Relaxed structures from a DFT study of atomic O adsorbed on Mo(110) precovered with 10.7 F per nm²

They can include metastable forms and reference structures, such as a clean host or a free molecule. Learned potentials proposed many of the starting structures, and made any amorphous part.

A slab (F12Mo64O), relaxed in rev-vdW-DF2 with the first 32 atoms held:
77
Lattice="10.9074 0 0 -3.6358 10.2836 0 0 0 22.5" pbc="T T F"
Mo 0 0 6
Mo 2.727 0 6
Mo 5.454 0 6
Mo 8.181 0 6
Mo -0.909 2.571 6
Mo 1.818 2.571 6
Mo 4.545 2.571 6
Mo 7.272 2.571 6
Mo -1.818 5.142 6
Mo 0.909 5.142 6
Mo 3.636 5.142 6
Mo 6.363 5.142 6
Mo -2.727 7.713 6
Mo 0 7.713 6
Mo 2.727 7.713 6
Mo 5.454 7.713 6
Mo 0.909 1.285 8.226
Mo 3.636 1.285 8.226
Mo 6.363 1.285 8.226
Mo 9.089 1.285 8.226
Mo 0 3.856 8.226
Mo 2.727 3.856 8.226
Mo 5.454 3.856 8.226
Mo 8.181 3.856 8.226
Mo -0.909 6.427 8.226
Mo 1.818 6.427 8.226
Mo 4.545 6.427 8.226
Mo 7.272 6.427 8.226
Mo -1.818 8.998 8.226
Mo 0.909 8.998 8.226
Mo 3.636 8.998 8.226
Mo 6.363 8.998 8.226
Mo -0.89 2.548 10.419
Mo 4.577 2.549 10.42
Mo -2.718 7.709 10.425
Mo 2.755 7.699 10.41
Mo 0.006 0.003 10.472
Mo 8.176 0 10.489
Mo 1.838 2.559 10.49
Mo 7.294 2.563 10.491
Mo 0.919 5.133 10.478
Mo 3.637 5.131 10.481
Mo 6.371 5.138 10.492
Mo 9.086 5.138 10.476
Mo 0.003 7.716 10.46
Mo 5.455 7.699 10.468
Mo -0.908 10.28 10.498
Mo 1.825 10.281 10.487
Mo 6.435 8.939 12.478
Mo 5.483 3.845 12.621
Mo -0.888 6.407 12.639
Mo 1.055 8.786 12.59
Mo 0.886 1.22 12.691
Mo 6.347 1.188 12.691
Mo 3.707 1.323 12.709
Mo 9.162 1.342 12.715
Mo 2.998 3.662 12.668
Mo 8.436 3.729 12.652
Mo 0.032 3.851 12.654
Mo 1.83 6.387 12.652
Mo 4.585 6.474 12.69
Mo 7.311 6.457 12.685
Mo 3.58 8.933 12.705
Mo -1.807 8.95 12.676
O 0.434 5.475 13.806
F 2.265 0.385 14.08
F 7.717 0.352 14.086
F 1.338 2.987 14.081
F 6.777 3.022 14.065
F 3.076 5.427 14.073
F 5.844 5.502 14.085
F 8.526 5.503 14.12
F -0.488 8.175 14.13
F 7.52 8.18 14.182
F 4.966 0.955 14.314
F 10.423 0.951 14.316
F 4.343 7.849 14.307

A slab (F12Mo64O), relaxed in rev-vdW-DF2 with the first 32 atoms held:
77
Lattice="10.9074 0 0 -3.6358 10.2836 0 0 0 22.5" pbc="T T F"
Mo 0 0 6
Mo 2.727 0 6
Mo 5.454 0 6
Mo 8.181 0 6
Mo -0.909 2.571 6
Mo 1.818 2.571 6
Mo 4.545 2.571 6
Mo 7.272 2.571 6
Mo -1.818 5.142 6
Mo 0.909 5.142 6
Mo 3.636 5.142 6
Mo 6.363 5.142 6
Mo -2.727 7.713 6
Mo 0 7.713 6
Mo 2.727 7.713 6
Mo 5.454 7.713 6
Mo 0.909 1.285 8.226
Mo 3.636 1.285 8.226
Mo 6.363 1.285 8.226
Mo 9.089 1.285 8.226
Mo 0 3.856 8.226
Mo 2.727 3.856 8.226
Mo 5.454 3.856 8.226
Mo 8.181 3.856 8.226
Mo -0.909 6.427 8.226
Mo 1.818 6.427 8.226
Mo 4.545 6.427 8.226
Mo 7.272 6.427 8.226
Mo -1.818 8.998 8.226
Mo 0.909 8.998 8.226
Mo 3.636 8.998 8.226
Mo 6.363 8.998 8.226
Mo 4.571 2.547 10.421
Mo 9.997 2.547 10.431
Mo -1.813 5.144 10.449
Mo 2.756 7.694 10.418
Mo -3.625 10.276 10.429
Mo 8.172 0.005 10.483
Mo 1.833 2.554 10.48
Mo 7.272 2.566 10.522
Mo 0.908 5.135 10.489
Mo 3.657 5.122 10.497
Mo 6.372 5.136 10.491
Mo 0.008 7.715 10.469
Mo 5.458 7.703 10.477
Mo 8.182 7.701 10.454
Mo -0.893 10.27 10.486
Mo 1.826 10.253 10.468
Mo 6.444 9.049 12.515
Mo 3.697 1.217 12.62
Mo 0.876 1.309 12.636
Mo 0.065 3.876 12.64
Mo 8.331 3.911 12.591
Mo 1.827 6.399 12.649
Mo 6.356 1.304 12.651
Mo 9.297 1.268 12.681
Mo 2.99 3.646 12.662
Mo 5.439 3.787 12.723
Mo -0.898 6.402 12.663
Mo 7.314 6.36 12.669
Mo 4.623 6.484 12.696
Mo 1.126 8.819 12.66
Mo 3.606 8.918 12.692
Mo -1.808 9.014 12.654
O 0.445 5.489 13.82
F 7.655 0.324 14.022
F 4.751 0.199 14.146
F 2.098 0.403 14.095
F 1.337 2.978 14.08
F 3.093 5.438 14.051
F 5.792 5.454 14.138
F -0.547 8.127 14.086
F 7.508 8.146 14.108
F 8.988 2.699 14.22
F 8.556 5.614 14.193
F 6.207 2.671 14.282
F 4.411 7.875 14.301

A slab (F12Mo64O), relaxed in rev-vdW-DF2 with the first 32 atoms held:
77
Lattice="10.9074 0 0 -3.6358 10.2836 0 0 0 22.5" pbc="T T F"
Mo 0 0 6
Mo 2.727 0 6
Mo 5.454 0 6
Mo 8.181 0 6
Mo -0.909 2.571 6
Mo 1.818 2.571 6
Mo 4.545 2.571 6
Mo 7.272 2.571 6
Mo -1.818 5.142 6
Mo 0.909 5.142 6
Mo 3.636 5.142 6
Mo 6.363 5.142 6
Mo -2.727 7.713 6
Mo 0 7.713 6
Mo 2.727 7.713 6
Mo 5.454 7.713 6
Mo 0.909 1.285 8.226
Mo 3.636 1.285 8.226
Mo 6.363 1.285 8.226
Mo 9.089 1.285 8.226
Mo 0 3.856 8.226
Mo 2.727 3.856 8.226
Mo 5.454 3.856 8.226
Mo 8.181 3.856 8.226
Mo -0.909 6.427 8.226
Mo 1.818 6.427 8.226
Mo 4.545 6.427 8.226
Mo 7.272 6.427 8.226
Mo -1.818 8.998 8.226
Mo 0.909 8.998 8.226
Mo 3.636 8.998 8.226
Mo 6.363 8.998 8.226
Mo 1.836 2.562 10.435
Mo 7.294 2.559 10.413
Mo -2.725 7.724 10.441
Mo 2.744 7.707 10.416
Mo 5.453 7.721 10.449
Mo 2.747 0.003 10.517
Mo 5.463 0.001 10.482
Mo -0.88 2.56 10.459
Mo 4.576 2.586 10.454
Mo -1.81 5.135 10.475
Mo 0.929 5.128 10.467
Mo 3.643 5.141 10.505
Mo 6.376 5.14 10.477
Mo 0.024 7.736 10.451
Mo -3.616 10.268 10.514
Mo 4.569 10.266 10.506
Mo 6.394 1.301 12.62
Mo 9.095 1.319 12.643
Mo 2.802 3.769 12.619
Mo 8.223 3.788 12.627
Mo -0.979 6.351 12.583
Mo 4.502 6.416 12.65
Mo 7.217 6.389 12.585
Mo 3.646 8.889 12.617
Mo 0.973 1.291 12.685
Mo 3.583 1.29 12.654
Mo 0.224 3.75 12.674
Mo 5.685 3.705 12.667
Mo 1.746 6.448 12.663
Mo -1.802 8.821 12.691
Mo 1.064 8.839 12.682
Mo 6.514 8.867 12.738
O 0.359 5.475 13.791
F 4.955 0.468 14.038
F 7.637 0.443 14.076
F 10.38 0.495 14.076
F 9.484 3.04 14.145
F 4.146 3.166 14.148
F 5.77 5.505 14.076
F 8.474 5.53 14.058
F 3.042 5.57 14.08
F 4.908 8.212 14.179
F -0.334 8.637 14.228
F 2.256 0.907 14.271
F 7.841 8.516 14.35

A slab (F12Mo64O), relaxed in rev-vdW-DF2 with the first 32 atoms held:
77
Lattice="10.9074 0 0 -3.6358 10.2836 0 0 0 22.5" pbc="T T F"
Mo 0 0 6
Mo 2.727 0 6
Mo 5.454 0 6
Mo 8.181 0 6
Mo -0.909 2.571 6
Mo 1.818 2.571 6
Mo 4.545 2.571 6
Mo 7.272 2.571 6
Mo -1.818 5.142 6
Mo 0.909 5.142 6
Mo 3.636 5.142 6
Mo 6.363 5.142 6
Mo -2.727 7.713 6
Mo 0 7.713 6
Mo 2.727 7.713 6
Mo 5.454 7.713 6
Mo 0.909 1.285 8.226
Mo 3.636 1.285 8.226
Mo 6.363 1.285 8.226
Mo 9.089 1.285 8.226
Mo 0 3.856 8.226
Mo 2.727 3.856 8.226
Mo 5.454 3.856 8.226
Mo 8.181 3.856 8.226
Mo -0.909 6.427 8.226
Mo 1.818 6.427 8.226
Mo 4.545 6.427 8.226
Mo 7.272 6.427 8.226
Mo -1.818 8.998 8.226
Mo 0.909 8.998 8.226
Mo 3.636 8.998 8.226
Mo 6.363 8.998 8.226
Mo 0.016 0.005 10.446
Mo 7.257 2.556 10.441
Mo 0.927 5.134 10.413
Mo 6.352 5.135 10.427
Mo 5.468 7.718 10.443
Mo -0.894 10.267 10.428
Mo 4.559 10.269 10.414
Mo 5.438 0.004 10.476
Mo 1.822 2.549 10.462
Mo -0.891 2.557 10.488
Mo 4.544 2.574 10.517
Mo -1.798 5.127 10.477
Mo 3.66 5.126 10.548
Mo -2.721 7.715 10.483
Mo 0.018 7.699 10.488
Mo 2.751 7.706 10.5
Mo 9.052 1.243 12.606
Mo 6.547 1.264 12.618
Mo 0.087 3.794 12.631
Mo 2.698 3.901 12.61
Mo 8.116 3.944 12.582
Mo 7.351 6.418 12.591
Mo -1.841 8.971 12.629
Mo 3.601 9.006 12.64
Mo 1.08 1.117 12.672
Mo 3.553 1.218 12.691
Mo -0.649 6.265 12.67
Mo 1.785 6.382 12.707
Mo 4.798 6.447 12.696
Mo 6.326 8.971 12.678
Mo 0.969 9.078 12.701
Mo 5.642 3.883 12.805
O 4.896 8.149 13.89
F 3.808 2.848 14.036
F 9.323 2.955 13.992
F 10.25 0.387 14.104
F 8.614 5.588 14.078
F -0.624 8.004 14.068
F 2.163 8.037 14.11
F 7.625 8.063 14.08
F 0.956 2.64 14.191
F 4.269 0.133 14.309
F 6.266 2.414 14.311
F 2.526 5.249 14.257
F 5.212 5.192 14.376

A slab (F12Mo64), relaxed in rev-vdW-DF2 with the first 32 atoms held:
76
Lattice="10.9074 0 0 -3.6358 10.2836 0 0 0 22.5" pbc="T T F"
Mo 0 0 6
Mo 2.727 0 6
Mo 5.454 0 6
Mo 8.181 0 6
Mo -0.909 2.571 6
Mo 1.818 2.571 6
Mo 4.545 2.571 6
Mo 7.272 2.571 6
Mo -1.818 5.142 6
Mo 0.909 5.142 6
Mo 3.636 5.142 6
Mo 6.363 5.142 6
Mo -2.727 7.713 6
Mo 0 7.713 6
Mo 2.727 7.713 6
Mo 5.454 7.713 6
Mo 0.909 1.285 8.226
Mo 3.636 1.285 8.226
Mo 6.363 1.285 8.226
Mo 9.089 1.285 8.226
Mo 0 3.856 8.226
Mo 2.727 3.856 8.226
Mo 5.454 3.856 8.226
Mo 8.181 3.856 8.226
Mo -0.909 6.427 8.226
Mo 1.818 6.427 8.226
Mo 4.545 6.427 8.226
Mo 7.272 6.427 8.226
Mo -1.818 8.998 8.226
Mo 0.909 8.998 8.226
Mo 3.636 8.998 8.226
Mo 6.363 8.998 8.226
Mo -0.887 2.558 10.434
Mo 4.577 2.551 10.426
Mo 0.927 5.129 10.442
Mo 2.749 7.696 10.427
Mo 0.001 0.009 10.473
Mo 2.728 0 10.493
Mo 5.457 0 10.49
Mo 8.164 0.009 10.479
Mo 1.848 2.549 10.479
Mo 7.287 2.564 10.494
Mo 3.65 5.125 10.471
Mo 6.367 5.135 10.491
Mo 9.086 5.147 10.469
Mo -2.711 7.702 10.452
Mo -0.008 7.713 10.458
Mo 5.451 7.699 10.469
Mo 6.403 8.961 12.471
Mo 8.417 3.747 12.649
Mo 0.01 3.89 12.572
Mo 5.466 3.863 12.627
Mo 1.793 6.397 12.565
Mo 1.034 8.796 12.594
Mo 0.877 1.19 12.681
Mo 6.337 1.192 12.695
Mo 3.689 1.34 12.708
Mo 9.139 1.338 12.72
Mo 2.933 3.703 12.655
Mo -0.754 6.294 12.681
Mo 4.612 6.491 12.685
Mo 7.301 6.48 12.687
Mo -1.829 8.946 12.66
Mo 3.574 8.955 12.709
F 2.273 0.414 14.094
F 7.696 0.376 14.114
F 6.785 3.037 14.061
F 1.27 3.119 14.064
F 2.938 5.459 14.053
F 5.818 5.484 14.108
F 8.576 5.604 14.124
F -0.555 8.087 14.11
F 7.515 8.194 14.159
F 4.952 0.982 14.316
F 10.425 0.999 14.314
F 4.299 7.834 14.306
